Relaxed structures from a DFT study of SiH2(NHtBu)2 adsorbed on bare NiSi(010), in the setting Pnma, whose b is the shortest axis

They can include metastable forms and reference structures, such as a clean host or a free molecule. Learned potentials proposed many of the starting structures, and made any amorphous part.

A slab (C8H22N2Ni80Si81), relaxed in r2SCAN+rVV10 with the first 64 atoms held:
193
Lattice="15.057 0 0 -1.2938 15.0013 0 0 0 31" pbc="T T F"
Si 0.959 0.353 5
Si 8.488 0.353 5
Si 4.033 0.986 5
Si 11.562 0.986 5
Ni 6.283 1.199 5
Ni 13.811 1.199 5
Ni 0.978 2.612 5
Ni 8.506 2.612 5
Si 4.4 4.103 5
Si 11.929 4.103 5
Si -0.054 4.736 5
Si 7.474 4.736 5
Ni 2.195 4.949 5
Ni 9.724 4.949 5
Ni 4.419 6.363 5
Ni 11.947 6.363 5
Si 0.312 7.853 5
Si 7.841 7.853 5
Si 3.386 8.487 5
Si 10.915 8.487 5
Ni 5.636 8.699 5
Ni 13.165 8.699 5
Ni 0.331 10.113 5
Ni 7.859 10.113 5
Si 3.753 11.604 5
Si 11.282 11.604 5
Si -0.701 12.237 5
Si 6.827 12.237 5
Ni 1.548 12.45 5
Ni 9.077 12.45 5
Ni 3.772 13.863 5
Ni 11.3 13.863 5
Ni 2.463 1.138 6.674
Ni 9.991 1.138 6.674
Ni 4.686 2.551 6.674
Ni 12.215 2.551 6.674
Si 6.936 2.764 6.674
Si 14.464 2.764 6.674
Si 2.482 3.398 6.674
Si 10.01 3.398 6.674
Ni 5.904 4.888 6.674
Ni 13.432 4.888 6.674
Ni 0.599 6.302 6.674
Ni 8.127 6.302 6.674
Si 2.848 6.515 6.674
Si 10.377 6.515 6.674
Si 5.922 7.148 6.674
Si 13.451 7.148 6.674
Ni 1.816 8.639 6.674
Ni 9.344 8.639 6.674
Ni 4.04 10.052 6.674
Ni 11.568 10.052 6.674
Si 6.289 10.265 6.674
Si 13.818 10.265 6.674
Si 1.835 10.898 6.674
Si 9.363 10.898 6.674
Ni 5.257 12.389 6.674
Ni 12.785 12.389 6.674
Ni -0.048 13.802 6.674
Ni 7.48 13.802 6.674
Si 2.201 14.015 6.674
Si 9.73 14.015 6.674
Si 5.275 14.649 6.674
Si 12.804 14.649 6.674
Si 8.377 0.436 8.218
Si 11.677 0.878 8.202
Si 11.817 4.211 8.201
Si 0.06 4.633 8.204
Si 0.192 7.955 8.207
Si 3.518 8.376 8.197
Si 3.621 11.714 8.184
Si 6.961 12.147 8.195
Ni 13.902 1.157 8.349
Ni 11.903 6.448 8.341
Ni 3.718 13.956 8.334
Si 1.045 0.303 8.418
Si 3.972 1.074 8.425
Ni 6.232 1.271 8.358
Ni 1.058 2.567 8.367
Ni 8.454 2.69 8.35
Si 4.482 4.041 8.426
Si 7.417 4.81 8.419
Ni 2.283 4.905 8.354
Ni 9.672 5.027 8.373
Ni 4.502 6.308 8.358
Si 7.938 7.808 8.421
Si 10.851 8.564 8.424
Ni 5.747 8.663 8.376
Ni 13.108 8.774 8.355
Ni 7.941 10.078 8.365
Ni 0.271 10.197 8.376
Si 11.362 11.547 8.422
Si -0.78 12.314 8.431
Ni 9.171 12.411 8.369
Ni 1.483 12.528 8.388
Ni 11.38 13.81 8.402
Ni 9.997 1.135 9.644
Ni 12.209 2.561 9.648
Ni 1.837 8.618 9.631
Ni 4.056 10.071 9.629
Ni 5.258 12.393 9.586
Ni 13.444 4.876 9.653
Ni 0.584 6.312 9.657
Ni 7.46 13.804 9.719
Si 14.434 2.833 9.919
Si 10.082 3.368 9.908
Si 2.814 6.574 9.915
Si 13.504 7.117 9.922
Si 1.933 10.847 9.9
Si 9.665 14.074 9.926
Si 5.312 14.632 9.921
Si 6.292 10.376 9.951
Si 5.823 7.147 10.147
Si 6.971 2.691 10.16
Si 2.412 3.43 10.165
Ni 5.979 4.878 10.241
Ni 8.136 6.368 10.237
Si 10.447 6.467 10.161
Ni 9.415 8.637 10.247
Ni 11.541 10.106 10.235
Si 13.814 10.142 10.179
Si 9.289 10.952 10.196
Ni -0.054 13.882 10.245
Si 2.259 13.977 10.153
Si 12.742 14.674 10.159
Ni 2.535 1.138 10.25
Ni 4.678 2.62 10.252
Ni 12.849 12.373 10.277
Ni 13.535 1.5 11.518
Ni 8.853 2.372 11.534
Ni 1.908 5.271 11.535
Ni 5.363 9.008 11.494
Ni 0.679 9.834 11.495
Si -0.278 11.95 11.51
Si 6.374 12.481 11.544
Ni 4.125 13.586 11.545
Si 8.669 0.092 11.588
Si 0.671 0.694 11.648
Ni 6.567 1.03 11.616
Si 11.241 1.214 11.565
Ni 0.77 2.914 11.609
Si 12.143 3.777 11.593
Si 4.102 4.441 11.646
Si 7.837 4.48 11.631
Ni 10.038 4.779 11.584
Si -0.399 4.937 11.599
Ni 12.309 6.089 11.556
Ni 4.199 6.664 11.618
Si 0.539 7.513 11.609
Si 7.524 8.187 11.56
Ni 13.478 8.479 11.639
Si 3.044 8.684 11.586
Si 3.968 11.257 11.586
Ni 1.889 12.274 11.569
Ni 11.081 14.138 11.584
Si 4.373 0.724 11.685
Si 11.262 8.192 11.722
Si 10.999 11.897 11.696
Ni 8.666 12.899 11.736
Ni 7.658 10.446 11.766
H 8.292 10.022 13.191
H 8.967 13.18 13.244
H 10.712 10.155 13.342
N 10.591 11.172 13.467
Si 8.739 11.534 13.513
H 13.274 11.955 13.509
H 13.067 10.242 13.922
H 11.523 13.653 14.104
C 12.931 11.265 14.286
H 5.496 10.898 14.438
H 7.126 9.07 14.699
C 11.483 11.549 14.654
N 8.012 11.763 15.032
C 11.31 13.026 14.979
H 13.571 11.409 15.158
H 7.9 12.737 15.288
H 10.304 13.253 15.332
C 5.666 11.173 15.482
H 11.207 9.61 15.584
H 5.415 12.23 15.6
C 7.438 9.429 15.681
H 8.502 9.219 15.812
C 11.093 10.667 15.837
H 12.015 13.302 15.764
C 7.124 10.912 15.867
H 4.989 10.586 16.107
H 10.066 10.855 16.144
H 6.888 8.853 16.427
H 11.753 10.883 16.679
C 7.356 11.307 17.326
H 7.173 12.375 17.47
H 8.379 11.089 17.635
H 6.674 10.761 17.98

A slab (C8H22N2Ni80Si81), relaxed in r2SCAN+rVV10 with the first 64 atoms held:
193
Lattice="15.057 0 0 -1.2938 15.0013 0 0 0 31" pbc="T T F"
Si 0.959 0.353 5
Si 8.488 0.353 5
Si 4.033 0.986 5
Si 11.562 0.986 5
Ni 6.283 1.199 5
Ni 13.811 1.199 5
Ni 0.978 2.612 5
Ni 8.506 2.612 5
Si 4.4 4.103 5
Si 11.929 4.103 5
Si -0.054 4.736 5
Si 7.474 4.736 5
Ni 2.195 4.949 5
Ni 9.724 4.949 5
Ni 4.419 6.363 5
Ni 11.947 6.363 5
Si 0.312 7.853 5
Si 7.841 7.853 5
Si 3.386 8.487 5
Si 10.915 8.487 5
Ni 5.636 8.699 5
Ni 13.165 8.699 5
Ni 0.331 10.113 5
Ni 7.859 10.113 5
Si 3.753 11.604 5
Si 11.282 11.604 5
Si -0.701 12.237 5
Si 6.827 12.237 5
Ni 1.548 12.45 5
Ni 9.077 12.45 5
Ni 3.772 13.863 5
Ni 11.3 13.863 5
Ni 2.463 1.138 6.674
Ni 9.991 1.138 6.674
Ni 4.686 2.551 6.674
Ni 12.215 2.551 6.674
Si 6.936 2.764 6.674
Si 14.464 2.764 6.674
Si 2.482 3.398 6.674
Si 10.01 3.398 6.674
Ni 5.904 4.888 6.674
Ni 13.432 4.888 6.674
Ni 0.599 6.302 6.674
Ni 8.127 6.302 6.674
Si 2.848 6.515 6.674
Si 10.377 6.515 6.674
Si 5.922 7.148 6.674
Si 13.451 7.148 6.674
Ni 1.816 8.639 6.674
Ni 9.344 8.639 6.674
Ni 4.04 10.052 6.674
Ni 11.568 10.052 6.674
Si 6.289 10.265 6.674
Si 13.818 10.265 6.674
Si 1.835 10.898 6.674
Si 9.363 10.898 6.674
Ni 5.257 12.389 6.674
Ni 12.785 12.389 6.674
Ni -0.048 13.802 6.674
Ni 7.48 13.802 6.674
Si 2.201 14.015 6.674
Si 9.73 14.015 6.674
Si 5.275 14.649 6.674
Si 12.804 14.649 6.674
Si 8.37 0.468 8.194
Si 11.678 0.887 8.203
Si 11.814 4.204 8.204
Si 0.065 4.614 8.193
Si 0.219 7.988 8.207
Si 3.463 8.379 8.223
Si 3.625 11.713 8.198
Si 6.955 12.121 8.188
Ni 13.899 1.163 8.339
Ni 5.713 8.648 8.343
Si 1.044 0.293 8.429
Si 3.968 1.063 8.423
Ni 6.225 1.276 8.369
Ni 1.063 2.56 8.365
Ni 8.455 2.704 8.353
Si 4.487 4.052 8.422
Si 7.411 4.819 8.426
Ni 2.291 4.902 8.35
Ni 9.67 5.024 8.367
Ni 4.488 6.321 8.365
Ni 11.902 6.443 8.352
Si 7.917 7.79 8.42
Si 10.865 8.56 8.418
Ni 13.123 8.78 8.384
Ni 7.943 10.053 8.353
Ni 0.281 10.223 8.391
Si 11.376 11.554 8.419
Si -0.767 12.328 8.428
Ni 9.176 12.403 8.366
Ni 1.488 12.527 8.358
Ni 11.386 13.822 8.383
Ni 3.716 13.948 8.363
Ni 9.996 1.139 9.645
Ni 13.455 4.868 9.643
Ni 0.602 6.303 9.601
Ni 4.034 10.052 9.61
Ni 5.279 12.375 9.624
Ni 7.465 13.813 9.629
Ni 12.207 2.565 9.658
Ni 1.809 8.642 9.755
Si 14.434 2.811 9.921
Si 10.082 3.374 9.922
Si 2.82 6.568 9.931
Si 13.535 7.099 9.901
Si 6.258 10.317 9.899
Si 1.904 10.875 9.943
Si 9.681 14.106 9.904
Si 5.348 14.615 9.907
Si 9.255 10.882 10.15
Ni 2.525 1.131 10.24
Ni 4.679 2.62 10.237
Si 6.973 2.706 10.163
Si 2.402 3.423 10.171
Ni 5.975 4.891 10.247
Ni 8.117 6.374 10.25
Si 10.413 6.425 10.165
Si 5.856 7.186 10.157
Ni 9.418 8.614 10.233
Ni 11.58 10.11 10.227
Si 13.901 10.254 10.234
Si 2.216 13.901 10.175
Si 12.755 14.733 10.169
Ni 12.848 12.427 10.257
Ni -0.063 13.893 10.279
Ni 8.852 2.352 11.531
Ni 1.895 5.27 11.537
Ni 12.3 6.095 11.522
Ni 5.345 9.037 11.539
Si 4.097 11.269 11.511
Si 10.945 11.97 11.502
Ni 8.777 12.761 11.488
Ni 4.098 13.597 11.493
Si 8.707 0.031 11.578
Si 4.39 0.722 11.595
Ni 6.59 1.016 11.591
Si 11.213 1.204 11.597
Ni 13.521 1.53 11.558
Ni 0.764 2.899 11.614
Si 12.165 3.771 11.614
Si 4.107 4.418 11.649
Si 7.842 4.471 11.642
Ni 10.048 4.756 11.623
Si -0.403 4.912 11.597
Ni 4.24 6.626 11.608
Si 0.537 7.469 11.553
Si 11.296 8.21 11.609
Ni 13.501 8.514 11.569
Si 3.088 8.615 11.632
Ni 7.628 10.408 11.617
Si 6.485 12.438 11.586
Ni 11.089 14.181 11.579
Si 0.683 0.675 11.73
Si 7.545 8.188 11.654
Si -0.413 12.123 11.716
Ni 0.769 9.824 11.795
Ni 1.907 12.176 11.75
H 12.411 10.68 13.314
H 1.978 12.644 13.258
H 0.408 9.758 13.364
Si 1.186 11.194 13.603
H 12.219 13.34 13.552
N -0.412 12.191 13.696
H -0.115 13.162 13.83
C 12.772 10.688 14.345
H 13.419 9.819 14.479
H 4.623 11.166 14.467
C 12.585 13.197 14.574
C 13.498 11.981 14.673
H 3.281 13.238 14.806
H 13.112 14.108 14.87
H 11.909 10.573 15.002
N 1.985 10.734 15.024
H 1.922 9.74 15.205
H 11.719 13.074 15.226
C 4.394 10.875 15.494
H 4.454 9.786 15.555
C 2.943 12.888 15.783
C 3.001 11.367 15.895
H 1.93 13.259 15.96
H 5.158 11.298 16.15
C -0.987 11.911 16.087
H -0.341 11.044 16.216
H -0.411 12.809 16.325
H 3.597 13.33 16.535
H 13.245 11.845 16.799
C 2.696 10.948 17.334
H 2.698 9.859 17.427
H 1.718 11.318 17.647
H 3.451 11.343 18.016

A slab (C8H22N2Ni80Si81), relaxed in r2SCAN+rVV10 with the first 64 atoms held:
193
Lattice="15.057 0 0 -1.2938 15.0013 0 0 0 31" pbc="T T F"
Si 0.959 0.353 5
Si 8.488 0.353 5
Si 4.033 0.986 5
Si 11.562 0.986 5
Ni 6.283 1.199 5
Ni 13.811 1.199 5
Ni 0.978 2.612 5
Ni 8.506 2.612 5
Si 4.4 4.103 5
Si 11.929 4.103 5
Si -0.054 4.736 5
Si 7.474 4.736 5
Ni 2.195 4.949 5
Ni 9.724 4.949 5
Ni 4.419 6.363 5
Ni 11.947 6.363 5
Si 0.312 7.853 5
Si 7.841 7.853 5
Si 3.386 8.487 5
Si 10.915 8.487 5
Ni 5.636 8.699 5
Ni 13.165 8.699 5
Ni 0.331 10.113 5
Ni 7.859 10.113 5
Si 3.753 11.604 5
Si 11.282 11.604 5
Si -0.701 12.237 5
Si 6.827 12.237 5
Ni 1.548 12.45 5
Ni 9.077 12.45 5
Ni 3.772 13.863 5
Ni 11.3 13.863 5
Ni 2.463 1.138 6.674
Ni 9.991 1.138 6.674
Ni 4.686 2.551 6.674
Ni 12.215 2.551 6.674
Si 6.936 2.764 6.674
Si 14.464 2.764 6.674
Si 2.482 3.398 6.674
Si 10.01 3.398 6.674
Ni 5.904 4.888 6.674
Ni 13.432 4.888 6.674
Ni 0.599 6.302 6.674
Ni 8.127 6.302 6.674
Si 2.848 6.515 6.674
Si 10.377 6.515 6.674
Si 5.922 7.148 6.674
Si 13.451 7.148 6.674
Ni 1.816 8.639 6.674
Ni 9.344 8.639 6.674
Ni 4.04 10.052 6.674
Ni 11.568 10.052 6.674
Si 6.289 10.265 6.674
Si 13.818 10.265 6.674
Si 1.835 10.898 6.674
Si 9.363 10.898 6.674
Ni 5.257 12.389 6.674
Ni 12.785 12.389 6.674
Ni -0.048 13.802 6.674
Ni 7.48 13.802 6.674
Si 2.201 14.015 6.674
Si 9.73 14.015 6.674
Si 5.275 14.649 6.674
Si 12.804 14.649 6.674
Si 8.367 0.461 8.198
Si 11.679 0.883 8.201
Si 11.814 4.223 8.203
Si 0.061 4.628 8.198
Si 0.185 7.966 8.195
Si 3.506 8.376 8.193
Si 3.642 11.716 8.197
Si 6.953 12.127 8.205
Ni 2.283 4.909 8.346
Ni 5.724 8.659 8.349
Si 1.046 0.302 8.419
Si 3.972 1.07 8.423
Ni 13.902 1.16 8.35
Ni 6.226 1.278 8.368
Ni 1.061 2.565 8.368
Ni 8.449 2.702 8.351
Si 4.482 4.048 8.422
Si 7.401 4.816 8.424
Ni 9.657 5.021 8.351
Ni 4.498 6.312 8.363
Ni 11.889 6.466 8.404
Si 7.912 7.795 8.414
Si 10.846 8.559 8.412
Ni 13.103 8.777 8.357
Ni 7.947 10.059 8.378
Ni 0.287 10.199 8.352
Si 11.372 11.54 8.412
Si -0.761 12.315 8.417
Ni 9.184 12.391 8.4
Ni 1.496 12.527 8.376
Ni 11.384 13.812 8.39
Ni 3.724 13.953 8.35
Ni 9.993 1.143 9.635
Ni 12.203 2.574 9.644
Ni 0.587 6.319 9.628
Ni 1.831 8.627 9.633
Ni 4.031 10.061 9.636
Ni 5.271 12.384 9.646
Ni 7.466 13.815 9.647
Ni 13.454 4.896 9.651
Si 14.426 2.84 9.909
Si 10.075 3.376 9.91
Si 2.813 6.575 9.913
Si 6.249 10.334 9.913
Si 1.92 10.863 9.908
Si 9.681 14.114 9.913
Si 5.346 14.623 9.918
Si 13.536 7.17 9.957
Si 13.847 10.157 10.147
Ni 2.54 1.145 10.243
Si 6.968 2.693 10.162
Si 2.413 3.443 10.158
Ni 5.964 4.885 10.248
Ni 8.084 6.369 10.239
Si 10.358 6.417 10.152
Si 5.817 7.177 10.163
Ni 9.396 8.617 10.246
Ni 11.563 10.067 10.207
Si 9.311 10.893 10.201
Ni 12.858 12.37 10.242
Ni -0.046 13.878 10.236
Si 2.248 13.961 10.161
Si 12.744 14.675 10.159
Ni 4.672 2.634 10.252
Ni 13.531 1.509 11.51
Ni 8.852 2.357 11.527
Ni 1.889 5.282 11.537
Ni 12.235 6.134 11.462
Si 0.539 7.548 11.541
Ni 5.327 9.034 11.53
Ni 0.665 9.854 11.499
Ni 8.809 12.753 11.5
Ni 4.117 13.606 11.529
Si 8.721 0.034 11.596
Si 0.675 0.681 11.636
Si 4.402 0.727 11.641
Ni 6.605 1.016 11.61
Si 11.219 1.207 11.579
Ni 0.78 2.895 11.589
Si 12.168 3.8 11.585
Si 7.824 4.462 11.64
Ni 10.035 4.75 11.624
Si -0.396 4.891 11.595
Ni 4.184 6.673 11.62
Si 7.506 8.21 11.612
Si 3.031 8.698 11.593
Ni 7.634 10.418 11.614
Si 3.991 11.281 11.584
Si -0.324 11.973 11.564
Si 11.025 11.957 11.597
Ni 1.871 12.267 11.589
Si 6.495 12.448 11.591
Ni 11.086 14.183 11.595
Si 4.093 4.452 11.657
Si 11.164 8.155 11.705
Ni 13.402 8.576 11.788
H 11.389 11.121 12.982
Si 12.359 9.823 13.309
H 13.431 8.512 13.351
H 9.658 6.288 13.516
N 10.82 8.773 13.519
H 9.977 9.353 13.457
H 13.511 13.195 13.931
H 12.157 6.427 14.118
H 8.524 7.474 14.184
C 9.439 6.911 14.39
H 11.169 12.685 14.453
N 13.1 10.571 14.648
C 10.605 7.831 14.712
H 14.056 10.244 14.749
H -0.217 12.608 14.943
C 11.855 7.011 14.992
C 13.792 12.916 14.95
H 9.249 6.247 15.235
H 12.693 7.636 15.303
C 11.436 12.26 15.422
C 12.888 11.792 15.463
H 13.698 13.802 15.581
H 9.381 9.32 15.717
H 10.739 11.453 15.654
H 11.632 6.316 15.803
C 10.261 8.702 15.915
H 11.099 9.347 16.178
H 11.298 13.045 16.166
H 10.036 8.064 16.77
H -0.75 11.081 16.947
C 13.275 11.44 16.902
H 12.625 10.66 17.302
H 13.196 12.319 17.543

A slab (C8H22N2Ni80Si81), relaxed in r2SCAN+rVV10 with the first 64 atoms held:
193
Lattice="15.057 0 0 -1.2938 15.0013 0 0 0 31" pbc="T T F"
Si 0.959 0.353 5
Si 8.488 0.353 5
Si 4.033 0.986 5
Si 11.562 0.986 5
Ni 6.283 1.199 5
Ni 13.811 1.199 5
Ni 0.978 2.612 5
Ni 8.506 2.612 5
Si 4.4 4.103 5
Si 11.929 4.103 5
Si -0.054 4.736 5
Si 7.474 4.736 5
Ni 2.195 4.949 5
Ni 9.724 4.949 5
Ni 4.419 6.363 5
Ni 11.947 6.363 5
Si 0.312 7.853 5
Si 7.841 7.853 5
Si 3.386 8.487 5
Si 10.915 8.487 5
Ni 5.636 8.699 5
Ni 13.165 8.699 5
Ni 0.331 10.113 5
Ni 7.859 10.113 5
Si 3.753 11.604 5
Si 11.282 11.604 5
Si -0.701 12.237 5
Si 6.827 12.237 5
Ni 1.548 12.45 5
Ni 9.077 12.45 5
Ni 3.772 13.863 5
Ni 11.3 13.863 5
Ni 2.463 1.138 6.674
Ni 9.991 1.138 6.674
Ni 4.686 2.551 6.674
Ni 12.215 2.551 6.674
Si 6.936 2.764 6.674
Si 14.464 2.764 6.674
Si 2.482 3.398 6.674
Si 10.01 3.398 6.674
Ni 5.904 4.888 6.674
Ni 13.432 4.888 6.674
Ni 0.599 6.302 6.674
Ni 8.127 6.302 6.674
Si 2.848 6.515 6.674
Si 10.377 6.515 6.674
Si 5.922 7.148 6.674
Si 13.451 7.148 6.674
Ni 1.816 8.639 6.674
Ni 9.344 8.639 6.674
Ni 4.04 10.052 6.674
Ni 11.568 10.052 6.674
Si 6.289 10.265 6.674
Si 13.818 10.265 6.674
Si 1.835 10.898 6.674
Si 9.363 10.898 6.674
Ni 5.257 12.389 6.674
Ni 12.785 12.389 6.674
Ni -0.048 13.802 6.674
Ni 7.48 13.802 6.674
Si 2.201 14.015 6.674
Si 9.73 14.015 6.674
Si 5.275 14.649 6.674
Si 12.804 14.649 6.674
Si 0.968 0.348 8.348
Si 8.472 0.384 8.322
Si 4.027 0.981 8.338
Si 11.585 0.96 8.314
Ni 6.275 1.215 8.341
Ni 13.83 1.194 8.336
Ni 0.999 2.605 8.326
Si 4.412 4.113 8.337
Si 11.908 4.128 8.305
Si -0.019 4.716 8.299
Ni 2.216 4.961 8.342
Ni 4.44 6.355 8.326
Ni 11.947 6.383 8.332
Si 0.27 7.874 8.299
Si 3.44 8.473 8.305
Ni 13.158 8.723 8.345
Ni 0.329 10.135 8.324
Si 3.754 11.611 8.339
Si 11.301 11.606 8.348
Si 6.844 12.226 8.328
Si -0.698 12.252 8.349
Ni 1.553 12.466 8.342
Ni 9.093 12.454 8.327
Ni 3.77 13.872 8.346
Ni 11.321 13.859 8.344
Ni 8.491 2.642 8.385
Si 7.452 4.762 8.375
Ni 9.71 4.969 8.367
Si 7.875 7.842 8.372
Si 10.911 8.505 8.354
Ni 5.67 8.688 8.403
Ni 7.871 10.107 8.376
Ni 12.237 2.546 9.925
Ni 13.453 4.878 9.915
Ni 0.589 6.317 9.942
Ni 1.814 8.649 9.857
Ni 2.475 1.138 10.033
Ni 10.014 1.116 9.978
Ni 4.653 2.56 9.993
Si 14.473 2.772 9.988
Si 2.436 3.394 10.008
Si 10.08 3.364 9.983
Si 2.851 6.542 10.008
Si 10.383 6.524 10.034
Si 5.894 7.058 10.032
Si 13.479 7.136 9.991
Ni 4.039 10.049 10.035
Si 6.271 10.287 10.045
Si 13.838 10.255 10.039
Si 1.836 10.896 9.994
Si 9.382 10.917 10.022
Ni 5.261 12.389 9.988
Ni 12.814 12.38 10.049
Ni 7.475 13.819 9.955
Si 2.19 14.021 10.038
Si 9.727 14.018 10.007
Si 5.28 14.641 10.003
Si 12.794 14.651 10.042
Si 6.893 2.777 10.059
Ni 5.873 4.854 10.111
Ni 8.117 6.323 10.102
Ni 9.399 8.646 10.078
Ni 11.579 10.082 10.054
Ni -0.064 13.827 10.051
Ni 8.569 2.63 11.479
Ni 9.856 4.921 11.514
Ni 2.119 5.018 11.522
Ni 12.033 6.327 11.525
Ni 7.864 10.215 11.532
Si 0.868 0.441 11.641
Si 8.441 0.36 11.618
Si 11.576 0.967 11.64
Ni 6.324 1.203 11.556
Ni 13.807 1.275 11.557
Ni 0.963 2.687 11.575
Si 11.973 4.048 11.647
Si 4.169 4.092 11.637
Si -0.126 4.697 11.639
Si 0.362 7.828 11.635
Si 11.073 8.393 11.636
Si 3.251 8.49 11.617
Ni 5.647 8.607 11.559
Ni 13.286 8.678 11.56
Ni 0.418 10.093 11.559
Si 3.682 11.656 11.626
Ni 1.582 12.46 11.556
Ni 9.077 12.506 11.556
Ni 3.809 13.896 11.56
Ni 11.3 13.93 11.569
Si 4.087 0.936 11.661
Si 7.615 4.713 11.679
Si 7.891 7.971 11.699
Si 11.198 11.687 11.662
Si -0.627 12.133 11.654
Si 6.834 12.254 11.658
Ni 4.296 6.422 11.762
H 8.315 7.447 13.051
Si 5.934 6.946 13.22
H 5.979 4.623 13.339
N 6.823 5.216 13.364
H 4.476 6.267 13.391
H 8.728 3.138 13.835
H 9.448 5.573 14.065
H 4.464 9.981 14.124
H 7.065 2.674 14.25
C 7.914 3.295 14.55
N 6.143 7.89 14.633
H 6.992 8.444 14.584
C 7.526 4.766 14.668
H 3.343 7.813 14.679
C 8.764 5.61 14.92
H 5.871 10.536 15.038
H 8.514 6.649 15.129
C 4.935 9.976 15.11
H 8.259 2.948 15.526
H 5.629 4.274 15.599
C 3.875 7.774 15.631
C 5.191 8.54 15.571
C 6.511 4.889 15.802
H 9.295 5.206 15.784
H 4.277 10.499 15.808
H 6.203 5.92 15.947
H 4.028 6.727 15.901
H 3.234 8.227 16.388
H 6.963 4.527 16.727
H 6.816 9.072 16.909
C 5.849 8.566 16.954
H 6.007 7.558 17.339
H 5.218 9.107 17.661
